Relaxed crystal structures

LaTh3Al8 (P6/mmm), relaxed in r2SCAN:
{"group": "P6/mmm", "cell": {"a": 8.829, "c": 4.248}, "sites": [["La", "1a", 0, 0, 0], ["Th", "3f", 0.5, 0, 0], ["Al", "2d", "1/3", "2/3", 0.5], ["Al", "6m", 0.1676, 0.3352, 0.5]]}

Th3ScAl8 (P6/mmm), relaxed in r2SCAN:
{"group": "P6/mmm", "cell": {"a": 8.782, "c": 4.071}, "sites": [["Sc", "1a", 0, 0, 0], ["Th", "3f", 0.5, 0, 0], ["Al", "2d", "1/3", "2/3", 0.5], ["Al", "6m", 0.1646, 0.3292, 0.5]]}

LaTh3Al8 (Cmcm), relaxed in r2SCAN:
{"group": "Cmcm", "cell": {"a": 9.079, "b": 16.548, "c": 7.361}, "sites": [["Th", "4c", 0, 0.024, 0.25], ["Th", "8g", 0.2468, 0.2284, 0.25], ["La", "4c", 0, 0.521, 0.25], ["Al", "8f", 0, 0.1684, 0.5447], ["Al", "8f", 0, 0.332, 0.0407], ["Al", "16h", 0.2526, 0.4166, 0.0444]]}

Th3PaAl8 (P6/mmm), relaxed in r2SCAN:
{"group": "P6/mmm", "cell": {"a": 8.795, "c": 4.135}, "sites": [["Pa", "1a", 0, 0, 0], ["Th", "3f", 0.5, 0, 0], ["Al", "2d", "1/3", "2/3", 0.5], ["Al", "6m", 0.1654, 0.3308, 0.5]]}

Ba3SrAl8 (R3m), relaxed in r2SCAN:
{"group": "R3m", "cell": {"a": 5.968, "c": 29.309}, "sites": [["Sr", "3a", 0, 0, 0], ["Ba", "3a", 0, 0, 0.1254], ["Ba", "3a", 0, 0, 0.4999], ["Ba", "3a", 0, 0, 0.6249], ["Al", "3a", 0, 0, 0.312], ["Al", "3a", 0, 0, 0.8132], ["Al", "9b", 0.1667, 0.8333, 0.3948], ["Al", "9b", 0.1666, 0.8334, 0.897]]}

Ba3SrAl8 (Pmm2), relaxed in r2SCAN:
{"group": "Pmm2", "cell": {"a": 4.922, "b": 8.312, "c": 7.853}, "sites": [["Sr", "1a", 0, 0, 0.55], ["Ba", "1b", 0, 0.5, 0.4379], ["Ba", "1d", 0.5, 0.5, 0.0633], ["Ba", "1c", 0.5, 0, 0.9327], ["Al", "2g", 0, 0.1708, 0.1612], ["Al", "2g", 0, 0.3228, 0.8403], ["Al", "2h", 0.5, 0.3257, 0.6585], ["Al", "2h", 0.5, 0.1709, 0.3439]]}

Ba3CaAl8 (Pmma), relaxed in r2SCAN:
{"group": "Pmma", "cell": {"a": 4.877, "b": 16.48, "c": 7.806}, "sites": [["Ca", "2e", 0.25, 0, 0.7966], ["Ba", "4k", 0.25, 0.2444, 0.6883], ["Ba", "2f", 0.25, 0.5, 0.8173], ["Al", "4k", 0.25, 0.0825, 0.4098], ["Al", "4k", 0.25, 0.1505, 0.09], ["Al", "4k", 0.25, 0.3312, 0.0901], ["Al", "4k", 0.25, 0.4121, 0.4087]]}

Sr3LaAl8 (Pmma), relaxed in r2SCAN:
{"group": "Pmma", "cell": {"a": 4.742, "b": 15.69, "c": 8.007}, "sites": [["La", "2e", 0.25, 0, 0.7984], ["Sr", "4k", 0.25, 0.2493, 0.7007], ["Sr", "2f", 0.25, 0.5, 0.8012], ["Al", "4k", 0.25, 0.0894, 0.4126], ["Al", "4k", 0.25, 0.1515, 0.088], ["Al", "4k", 0.25, 0.3377, 0.0886], ["Al", "4k", 0.25, 0.4085, 0.4111]]}

Sr3ThAl8 (Pmma), relaxed in r2SCAN:
{"group": "Pmma", "cell": {"a": 4.669, "b": 15.52, "c": 8.111}, "sites": [["Th", "2e", 0.25, 0, 0.804], ["Sr", "4k", 0.25, 0.2467, 0.7012], ["Sr", "2f", 0.25, 0.5, 0.8023], ["Al", "4k", 0.25, 0.0871, 0.4151], ["Al", "4k", 0.25, 0.1433, 0.0887], ["Al", "4k", 0.25, 0.3353, 0.0877], ["Al", "4k", 0.25, 0.4071, 0.4115]]}

Ba3LaAl8 (Pmma), relaxed in r2SCAN:
{"group": "Pmma", "cell": {"a": 4.857, "b": 16.496, "c": 7.914}, "sites": [["La", "2e", 0.25, 0, 0.8011], ["Ba", "4k", 0.25, 0.2468, 0.6878], ["Ba", "2f", 0.25, 0.5, 0.817], ["Al", "4k", 0.25, 0.0831, 0.4118], ["Al", "4k", 0.25, 0.149, 0.089], ["Al", "4k", 0.25, 0.3305, 0.0893], ["Al", "4k", 0.25, 0.4125, 0.4096]]}

Ba3AcAl8 (Pmma), relaxed in r2SCAN:
{"group": "Pmma", "cell": {"a": 4.907, "b": 16.579, "c": 7.958}, "sites": [["Ac", "2e", 0.25, 0, 0.8075], ["Ba", "4k", 0.25, 0.2481, 0.6873], ["Ba", "2f", 0.25, 0.5, 0.8143], ["Al", "4k", 0.25, 0.0834, 0.4137], ["Al", "4k", 0.25, 0.1553, 0.09], ["Al", "4k", 0.25, 0.3328, 0.0898], ["Al", "4k", 0.25, 0.4132, 0.4097]]}

Sr3AcAl8 (Pmma), relaxed in r2SCAN:
{"group": "Pmma", "cell": {"a": 4.785, "b": 15.83, "c": 8.05}, "sites": [["Ac", "2e", 0.25, 0, 0.8004], ["Sr", "4k", 0.25, 0.2521, 0.7006], ["Sr", "2f", 0.25, 0.5, 0.7995], ["Al", "4k", 0.25, 0.092, 0.4136], ["Al", "4k", 0.25, 0.1579, 0.0884], ["Al", "4k", 0.25, 0.3405, 0.0889], ["Al", "4k", 0.25, 0.4095, 0.4113]]}

Sr3LaAl8 (Pmma), relaxed in BEEF-vdW:
{"group": "Pmma", "cell": {"a": 4.73, "b": 15.607, "c": 8.043}, "sites": [["La", "2e", 0.25, 0, 0.7986], ["Sr", "4k", 0.25, 0.2492, 0.7006], ["Sr", "2f", 0.25, 0.5, 0.8017], ["Al", "4k", 0.25, 0.0898, 0.4125], ["Al", "4k", 0.25, 0.1502, 0.088], ["Al", "4k", 0.25, 0.3378, 0.0882], ["Al", "4k", 0.25, 0.4078, 0.4111]]}

Sr3LaAl8 (R3m), relaxed in r2SCAN:
{"group": "R3m", "cell": {"a": 5.82, "c": 28.408}, "sites": [["Sr", "3a", 0, 0, 0], ["Sr", "3a", 0, 0, 0.1245], ["Sr", "3a", 0, 0, 0.4992], ["La", "3a", 0, 0, 0.6242], ["Al", "3a", 0, 0, 0.3119], ["Al", "3a", 0, 0, 0.8119], ["Al", "9b", 0.166, 0.834, 0.8963], ["Al", "9b", 0.168, 0.832, 0.3944]]}

Sr3LaAl8 (Pmm2), relaxed in r2SCAN:
{"group": "Pmm2", "cell": {"a": 4.758, "b": 7.872, "c": 7.961}, "sites": [["La", "1a", 0, 0, 0.549], ["Sr", "1b", 0, 0.5, 0.4608], ["Sr", "1d", 0.5, 0.5, 0.0545], ["Sr", "1c", 0.5, 0, 0.9608], ["Al", "2g", 0, 0.183, 0.1729], ["Al", "2g", 0, 0.313, 0.846], ["Al", "2h", 0.5, 0.309, 0.6704], ["Al", "2h", 0.5, 0.1842, 0.3499]]}

Sr3LaAl8 (Cmcm), relaxed in r2SCAN:
{"group": "Cmcm", "cell": {"a": 15.674, "b": 16.028, "c": 4.74}, "sites": [["La", "4c", 0, 0.8952, 0.25], ["Sr", "4c", 0, 0.4037, 0.25], ["Sr", "8g", 0.2522, 0.3506, 0.25], ["Al", "8g", 0.0903, 0.2083, 0.25], ["Al", "8g", 0.0911, 0.7031, 0.25], ["Al", "8g", 0.1483, 0.0443, 0.25], ["Al", "8g", 0.1644, 0.544, 0.25]]}
